Relaxed structures: Pm-3m SrZrO3(100) on Pm-3m RbMnF3(100)

2 cells of SrZrO3(100) on 1 of RbMnF3(100), with [01-1] along [011]; the film is strained by +1.5% and +1.5% in the plane and −0.4% along its normal. The learned potential PET-MAD placed the film on the substrate, for up to three pairs of terminations. DFT then relaxed up to 6 Å on each side of the interface, with the rest of the substrate held and the rest of the film rigid, and the same atoms of each slab alone.

The interface (30 F, 10 Mn, 30 O, 10 Rb, 10 Sr and 10 Zr atoms), relaxed in r2SCAN+rVV10:
100
Lattice="5.9398 0 0 0 5.9398 0 0 0 51.84" pbc="T T F"
Rb 2.974 0.003 6.725
F 5.937 0.001 6.67
Rb -0.001 2.969 6.726
F 2.97 2.969 6.671
Mn 2.968 2.968 8.631
F 1.483 4.454 8.65
Mn 5.939 5.938 8.632
F 1.486 1.484 8.651
F 4.454 1.485 8.652
F 4.457 4.453 8.652
F 2.97 2.97 10.65
F 0 5.939 10.649
Rb 2.969 0.001 10.672
Rb 5.939 2.97 10.674
Mn 0 0 12.652
F 1.485 1.485 12.652
F 4.455 1.485 12.652
Mn 2.97 2.97 12.652
F 1.485 4.455 12.652
F 4.455 4.455 12.652
F 0 0 14.752
Rb 2.97 0 14.752
Rb 0 2.97 14.752
F 2.97 2.97 14.752
Mn 0 0 16.852
F 1.485 1.485 16.852
F 4.455 1.485 16.852
Mn 2.97 2.97 16.852
F 1.485 4.455 16.852
F 4.455 4.455 16.852
F 0 0 18.953
Rb 2.97 0 18.953
Rb 0 2.97 18.953
F 2.97 2.97 18.953
Mn 0.016 0.004 21.049
F 1.506 1.471 20.991
F 4.476 1.496 20.991
Mn 2.986 2.963 21.049
F 1.506 4.456 21.055
F 4.476 4.45 21.055
Rb 3.032 0.011 23.043
Rb 0.062 2.954 23.043
F 5.911 0.128 23.152
F 2.94 2.835 23.152
F 4.684 4.144 25.011
F 1.714 4.753 25.008
Mn 2.883 3.015 25.266
Mn 5.855 5.882 25.266
F 4.117 1.213 25.502
F 1.145 1.746 25.502
O 3.05 3.403 27.205
O 0.085 5.493 27.205
Sr 5.612 2.977 27.271
Sr 2.648 5.918 27.271
O 4.146 1.238 28.968
O 1.174 1.72 28.98
Zr 2.84 3.004 29.198
Zr 5.814 5.892 29.197
O 4.668 4.163 29.453
O 1.7 4.736 29.464
O 5.794 0.256 31.239
O 2.867 2.696 31.239
Sr 2.949 0.09 31.293
Sr 5.883 2.861 31.295
O 1.407 1.476 33.294
O 4.378 1.476 33.294
Zr 2.893 2.961 33.294
O 1.407 4.446 33.294
O 4.378 4.446 33.294
Zr 5.862 5.931 33.294
O 2.893 2.961 35.355
Sr 5.862 2.961 35.355
Sr 2.893 5.931 35.355
O 5.862 5.931 35.355
O 1.407 1.476 37.417
O 4.378 1.476 37.417
Zr 2.893 2.961 37.417
O 1.407 4.446 37.417
O 4.378 4.446 37.417
Zr 5.862 5.931 37.417
O 2.893 2.961 39.479
Sr 5.862 2.961 39.479
Sr 2.893 5.931 39.479
O 5.862 5.931 39.479
O 1.411 1.471 41.515
O 4.378 1.475 41.512
Zr 2.889 2.959 41.508
O 1.408 4.444 41.512
O 4.38 4.441 41.515
Zr 5.858 5.929 41.508
O 2.9 2.956 43.593
O 5.87 5.926 43.593
Sr 5.855 2.961 43.732
Sr 2.885 5.931 43.732
O 1.41 1.469 45.514
O 4.379 1.471 45.511
Zr 2.89 2.958 45.528
O 1.409 4.441 45.511
O 4.38 4.439 45.514
Zr 5.86 5.928 45.528

The strained slab of Pm-3m SrZrO3(100) alone (30 O, 10 Sr and 10 Zr atoms), relaxed in r2SCAN+rVV10:
50
Lattice="5.9398 0 0 0 5.9398 0 0 0 32" pbc="T T F"
O 3.103 3.364 6.839
O 0.148 5.499 6.837
Sr 5.602 3.084 7.037
Sr 2.644 5.774 7.035
O 4.11 1.191 8.613
O 1.131 1.744 8.644
Zr 2.833 2.963 8.808
Zr 5.812 5.903 8.805
O 4.686 4.149 9.068
O 1.722 4.728 9.087
O 5.803 0.224 10.876
O 2.926 2.694 10.874
Sr 2.963 0.061 10.953
Sr 5.856 2.854 10.957
O 1.419 1.459 12.929
O 4.389 1.459 12.929
Zr 2.904 2.944 12.929
O 1.419 4.429 12.929
O 4.389 4.429 12.929
Zr 5.873 5.914 12.929
O 2.904 2.944 14.991
Sr 5.873 2.944 14.991
Sr 2.904 5.914 14.991
O 5.873 5.914 14.991
O 1.419 1.459 17.053
O 4.389 1.459 17.053
Zr 2.904 2.944 17.053
O 1.419 4.429 17.053
O 4.389 4.429 17.053
Zr 5.873 5.914 17.053
O 2.904 2.944 19.115
Sr 5.873 2.944 19.115
Sr 2.904 5.914 19.115
O 5.873 5.914 19.115
O 4.389 1.458 21.148
Zr 2.9 2.942 21.143
O 1.419 4.427 21.148
Zr 5.87 5.912 21.143
O 1.422 1.454 21.15
O 4.392 4.424 21.15
O 2.911 2.939 23.229
O 5.881 5.909 23.229
Sr 5.866 2.944 23.368
Sr 2.896 5.914 23.368
O 1.421 1.452 25.15
O 4.39 1.454 25.146
O 1.42 4.424 25.146
O 4.391 4.422 25.15
Zr 2.901 2.941 25.164
Zr 5.871 5.911 25.164

The interface (30 F, 10 Mn, 30 O, 10 Rb, 10 Sr and 10 Zr atoms), relaxed in r2SCAN+rVV10:
100
Lattice="5.9398 0 0 0 5.9398 0 0 0 53.76" pbc="T T F"
F 5.937 0.001 7.405
F 2.97 2.969 7.406
Rb 2.974 0.003 7.46
Rb -0.001 2.969 7.461
F 1.486 1.484 9.386
F 4.454 1.485 9.387
Mn 2.968 2.968 9.367
F 1.483 4.454 9.385
F 4.457 4.453 9.387
Mn 5.939 5.938 9.367
Rb 2.969 0.001 11.407
F 2.97 2.97 11.385
Rb 5.939 2.97 11.409
F 0 5.939 11.384
Mn 0 0 13.388
F 1.485 1.485 13.388
F 4.455 1.485 13.388
Mn 2.97 2.97 13.388
F 1.485 4.455 13.388
F 4.455 4.455 13.388
F 0 0 15.488
Rb 2.97 0 15.488
Rb 0 2.97 15.488
F 2.97 2.97 15.488
Mn 0 0 17.588
F 1.485 1.485 17.588
F 4.455 1.485 17.588
Mn 2.97 2.97 17.588
F 1.485 4.455 17.588
F 4.455 4.455 17.588
F 0 0 19.688
Rb 2.97 0 19.688
Rb 0 2.97 19.688
F 2.97 2.97 19.688
F 1.49 1.48 21.796
F 4.463 1.477 21.78
Mn 2.977 2.963 21.795
F 1.492 4.448 21.773
F 4.46 4.45 21.796
Mn 0.007 5.933 21.789
Rb 0.011 2.957 23.872
F 2.986 2.953 23.903
F 0.025 5.915 23.888
Rb 2.982 5.929 23.872
F 4.464 1.477 25.758
F 1.514 4.426 25.788
Mn 3.017 2.923 26.023
Mn 0.046 5.894 25.981
F 1.438 1.557 26.166
F 4.382 4.503 26.166
O 5.778 0.162 28.066
O 2.816 3.124 28.255
Zr 1.213 1.734 28.38
Zr 4.206 4.727 28.38
O 2.769 0.197 28.609
O 5.744 3.171 28.608
Sr 4.252 1.689 30.288
Sr 1.173 4.767 30.275
O 1.08 1.474 30.354
O 4.466 4.857 30.354
O 2.482 3.457 32.257
O 3.041 0.508 32.408
Zr 1.256 1.695 32.403
O 5.431 2.898 32.408
Zr 4.245 4.684 32.403
O 0.085 5.855 32.517
O 1.265 1.704 34.439
Sr 4.235 1.704 34.439
Sr 1.265 4.674 34.439
O 4.235 4.674 34.439
O 2.75 0.219 36.501
O 5.72 0.219 36.501
Zr 1.265 1.704 36.501
O 2.75 3.189 36.501
O 5.72 3.189 36.501
Zr 4.235 4.674 36.501
O 1.265 1.704 38.562
Sr 4.235 1.704 38.562
Sr 1.265 4.674 38.562
O 4.235 4.674 38.562
O 2.75 0.219 40.624
O 5.72 0.219 40.624
Zr 1.265 1.704 40.624
O 2.75 3.189 40.624
O 5.72 3.189 40.624
Zr 4.235 4.674 40.624
Sr 4.377 1.867 42.62
Sr 1.407 4.837 42.62
O 1.155 1.576 42.67
O 4.125 4.546 42.67
O 2.703 0.164 44.713
O 5.705 0.184 44.693
O 5.673 3.134 44.713
O 2.735 3.154 44.693
Zr 1.3 1.737 44.764
Zr 4.27 4.707 44.764
Sr 4.427 1.901 46.494
Sr 1.457 4.87 46.494
O 1.053 1.479 46.768
O 4.023 4.449 46.768

The strained slab of Pm-3m SrZrO3(100) alone (30 O, 10 Sr and 10 Zr atoms), relaxed in r2SCAN+rVV10:
50
Lattice="5.9398 0 0 0 5.9398 0 0 0 32" pbc="T T F"
O 5.769 0.172 6.712
Zr 1.295 1.634 6.941
Zr 4.309 4.646 6.941
O 2.797 0.154 6.981
O 5.788 3.143 6.973
O 2.817 3.124 7.126
Sr 4.304 1.641 8.74
Sr 1.282 4.665 8.729
O 1.125 1.437 8.869
O 4.508 4.812 8.869
O 2.52 3.421 10.801
O 3.101 0.467 10.914
Zr 1.306 1.64 10.932
O 5.471 2.838 10.919
Zr 4.301 4.634 10.932
O 0.144 5.797 11.049
O 1.319 1.654 12.958
Sr 4.289 1.654 12.958
Sr 1.319 4.624 12.958
O 4.289 4.624 12.958
O 2.804 0.169 15.02
O 5.774 0.169 15.02
Zr 1.319 1.654 15.02
O 2.804 3.139 15.02
O 5.774 3.139 15.02
Zr 4.289 4.624 15.02
O 1.319 1.654 17.082
Sr 4.289 1.654 17.082
Sr 1.319 4.624 17.082
O 4.289 4.624 17.082
O 2.804 0.169 19.144
O 5.774 0.169 19.144
Zr 1.319 1.654 19.144
O 2.804 3.139 19.144
O 5.774 3.139 19.144
Zr 4.289 4.624 19.144
Sr 4.431 1.817 21.139
Sr 1.461 4.787 21.139
O 1.209 1.526 21.19
O 4.178 4.496 21.19
O 2.757 0.114 23.232
O 5.759 0.135 23.212
O 2.789 3.104 23.212
O 5.727 3.084 23.232
Zr 1.354 1.687 23.284
Zr 4.324 4.657 23.284
Sr 4.48 1.851 25.014
Sr 1.511 4.821 25.014
O 1.107 1.429 25.288
O 4.077 4.399 25.288

The interface (30 F, 10 Mn, 30 O, 10 Rb, 10 Sr and 10 Zr atoms), relaxed in r2SCAN+rVV10:
100
Lattice="5.9398 0 0 0 5.9398 0 0 0 53.76" pbc="T T F"
F 4.606 1.336 7.359
F 1.64 1.644 7.36
F 4.3 4.301 7.359
F 1.327 4.615 7.358
Mn 2.978 2.962 7.469
Mn 5.931 5.936 7.468
Rb 2.966 0 9.381
Rb 0.004 2.971 9.381
F 5.935 0 9.472
F 2.972 2.969 9.473
F 1.486 1.484 11.452
F 4.451 1.486 11.454
Mn 2.969 2.968 11.467
F 1.484 4.454 11.452
F 4.456 4.455 11.453
Mn 5.937 5.938 11.467
F 0 0 13.459
Rb 2.97 0 13.459
Rb 0 2.97 13.459
F 2.97 2.97 13.459
Mn 0 0 15.559
F 1.485 1.485 15.559
F 4.455 1.485 15.559
Mn 2.97 2.97 15.559
F 1.485 4.455 15.559
F 4.455 4.455 15.559
F 0 0 17.659
Rb 2.97 0 17.659
Rb 0 2.97 17.659
F 2.97 2.97 17.659
Mn 0 0 19.759
F 1.485 1.485 19.759
F 4.455 1.485 19.759
Mn 2.97 2.97 19.759
F 1.485 4.455 19.759
F 4.455 4.455 19.759
F 2.981 2.981 21.859
Rb 5.939 2.971 21.861
Rb 2.972 5.938 21.861
F 5.93 5.929 21.859
F 1.487 1.483 23.91
Mn 0.005 0.003 23.954
F 4.456 1.485 23.956
Mn 2.968 2.966 23.954
F 1.487 4.453 23.957
F 4.458 4.455 23.99
F 0.073 0.076 26.076
F 2.897 2.897 26.076
Rb 5.937 2.974 26.063
Rb 2.98 5.93 26.066
O 4.482 4.429 28.08
O 4.426 1.46 28.306
Zr 2.98 2.978 28.278
O 1.513 4.486 28.303
Zr 5.932 5.93 28.277
O 1.457 1.515 28.481
Sr 5.896 3.012 30.188
Sr 3.026 5.883 30.189
O 3.173 3.188 30.256
O 5.726 5.737 30.256
O 1.761 1.211 32.184
O 4.746 1.775 32.29
Zr 2.974 2.982 32.303
O 1.196 4.164 32.291
Zr 5.927 5.935 32.303
O 4.15 4.761 32.429
O 0.001 0 34.34
Sr 2.971 0 34.34
Sr 0.001 2.97 34.34
O 2.971 2.97 34.34
Zr 0.001 0 36.402
O 1.486 1.485 36.402
O 4.456 1.485 36.402
Zr 2.971 2.97 36.402
O 1.486 4.455 36.402
O 4.456 4.455 36.402
O 0.001 0 38.464
Sr 2.971 0 38.464
Sr 0.001 2.97 38.464
O 2.971 2.97 38.464
Zr 0.001 0 40.526
O 1.486 1.485 40.526
O 4.456 1.485 40.526
Zr 2.971 2.97 40.526
O 1.486 4.455 40.526
O 4.456 4.455 40.526
Sr 3.113 0.162 42.521
Sr 0.143 3.132 42.521
O 2.861 2.841 42.571
O 5.83 5.811 42.571
O 1.471 1.45 44.594
O 4.409 1.429 44.614
O 1.439 4.399 44.614
O 4.441 4.42 44.594
Zr 0.036 0.032 44.666
Zr 3.006 3.002 44.666
Sr 3.163 0.196 46.396
Sr 0.193 3.166 46.396
O 2.759 2.745 46.67
O 5.729 5.715 46.67
